Relaxed structures: P-3m1 Tm2O2S(0001) on P63/mmc MoTe2(0001)

1 cell of Tm2O2S(0001) on 1 of MoTe2(0001), with [1-210] along [11-20]; the film is strained by −4.3% and −4.3% in the plane and +3.6% along its normal. The learned potential PET-MAD placed the film on the substrate, for up to three pairs of terminations. DFT then relaxed up to 6 Å on each side of the interface, with the rest of the substrate held and the rest of the film rigid, and the same atoms of each slab alone.

The interface (4 Mo, 6 O, 3 S, 8 Te and 6 Tm atoms), relaxed in r2SCAN+rVV10:
27
Lattice="3.5458 0 0 -1.7729 3.0708 0 0 0 60.48" pbc="T T F"
Te 1.768 1.024 6.933
Mo -0.007 2.048 8.722
Te 1.767 1.024 10.516
Te 0 2.047 13.994
Mo 1.773 1.024 15.789
Te 0 2.047 17.585
Te 1.773 1.024 21.114
Mo 0 2.047 22.909
Te 1.773 1.024 24.704
Te 0.002 2.014 28.232
Mo 1.776 0.99 30.028
Te 0.003 2.013 31.812
O 1.783 3.034 34.721
Tm 0.01 2.01 35.371
S 1.783 0.986 37.248
Tm 1.784 3.033 39.13
O 0.011 2.009 39.75
O 1.785 3.033 41.437
Tm 0.012 2.01 42.069
S 1.785 0.987 43.953
Tm 1.785 3.033 45.837
O 0.012 2.009 46.469
O 1.785 3.033 48.141
Tm 0.011 2.007 48.828
S 1.784 0.987 50.749
Tm 1.784 3.032 52.684
O 0.012 2.009 53.389

The strained slab of P-3m1 Tm2O2S(0001) alone (6 O, 3 S and 6 Tm atoms), relaxed in r2SCAN+rVV10:
15
Lattice="3.5458 0 0 -1.7729 3.0708 0 0 0 32" pbc="T T F"
O 1.786 3.03 6.778
Tm 0.013 2.006 7.438
S 1.787 0.982 9.317
Tm 1.787 3.03 11.202
O 0.014 2.006 11.823
O 1.787 3.03 13.517
Tm 0.014 2.006 14.149
S 1.787 0.983 16.033
Tm 1.787 3.029 17.917
O 0.014 2.006 18.549
O 1.787 3.03 20.221
Tm 0.013 2.004 20.909
S 1.786 0.983 22.829
Tm 1.786 3.029 24.764
O 0.014 2.006 25.469
